Relaxed point defects in Y3CuO6 (P-1)

Each is one defect in a periodic cell, named by the atoms that it adds and removes. Nearby atoms may have rearranged, and its site needn't be the most stable one. Unless it was free, the lattice is the bulk crystal's, which may come from another functional.

One O vacancy (Cu8O47Y24, net moment 2 μB), relaxed in r2SCAN:
79
Lattice="-5.5532 -5.2267 -6.669 5.8387 -5.557 6.6802 3.2018 -16.6684 20.0221" pbc="T T T"
Cu -2.714 -5.32 -3.342
O -3.382 -6.932 -2.654
Y -1.563 -8.182 -1.824
Y -1.721 -2.83 -1.789
O -1.723 -6.721 -0.144
Y -3.096 -10.55 0.237
O -1.335 -9.314 0.171
Y -1.538 -7.883 1.815
O -3.415 -12.029 1.857
O 0.307 -11.876 1.996
O 0.182 -6.424 2.031
O 0.241 -9.283 2.648
O 0.068 -3.851 2.675
Cu -0.45 -10.895 3.342
Cu 2.974 -5.469 3.369
O -1.13 -12.481 4.025
O 2.272 -7.076 4.086
O -1.187 -9.905 4.7
O 2.376 -9.918 4.714
Y 0.585 -8.475 4.725
O 2.264 -4.488 4.756
Y 0.697 -13.765 4.895
Y -2.895 -13.734 4.902
O 4.03 -6.878 6.52
O 0.618 -12.268 6.574
O 0.767 -15.051 6.811
Y 2.413 -10.859 6.806
O 4.214 -9.531 6.843
O 0.609 -9.235 6.806
Y -1.201 -16.136 6.892
O -0.874 -17.603 8.546
Y 0.707 -13.547 8.482
Y 4.094 -8.091 8.463
O 2.47 -12.072 8.742
O -1.116 -14.859 9.018
O 2.575 -14.841 9.053
O 2.393 -9.518 9.236
Cu -1.734 -16.472 9.956
Cu 1.788 -16.432 9.955
Cu 1.705 -11.055 10.031
Cu 5.284 -11.004 10.088
O 1.04 -12.6 10.809
O 1.128 -18.042 10.931
O 4.713 -12.618 10.861
O 1.059 -15.294 11.284
O 4.477 -10.01 11.425
Y -0.697 -19.352 11.601
Y 2.831 -13.934 11.555
O -0.757 -17.913 13.209
O 2.961 -17.855 13.243
Y 1.076 -16.562 13.18
O 2.754 -12.461 13.192
O -0.55 -20.551 13.5
O 2.859 -20.479 13.494
Y 4.648 -16.406 13.508
O 2.821 -15.107 13.47
Y 2.792 -13.672 15.138
Y 2.917 -19.054 15.184
O 1.239 -22.964 15.315
O 1.083 -17.56 15.333
O 4.721 -17.646 15.411
Y 6.371 -13.837 15.454
O 4.532 -15.111 15.859
O 1.122 -20.351 16.009
Cu 3.909 -16.637 16.691
O 3.402 -23.662 17.433
O 3.259 -18.201 17.443
O 6.712 -15.539 17.923
O 3.307 -20.92 18.002
O 3.153 -15.619 17.992
Y 5.054 -19.554 18.207
O 4.973 -18.115 19.851
Y 6.736 -16.749 19.886
Y 3.332 -22.056 19.953
Y 3.238 -16.722 19.956
O 5.145 -20.73 20.167
Y 5.215 -24.612 21.809
Y 5.058 -19.268 21.821
O 6.834 -20.534 22.679
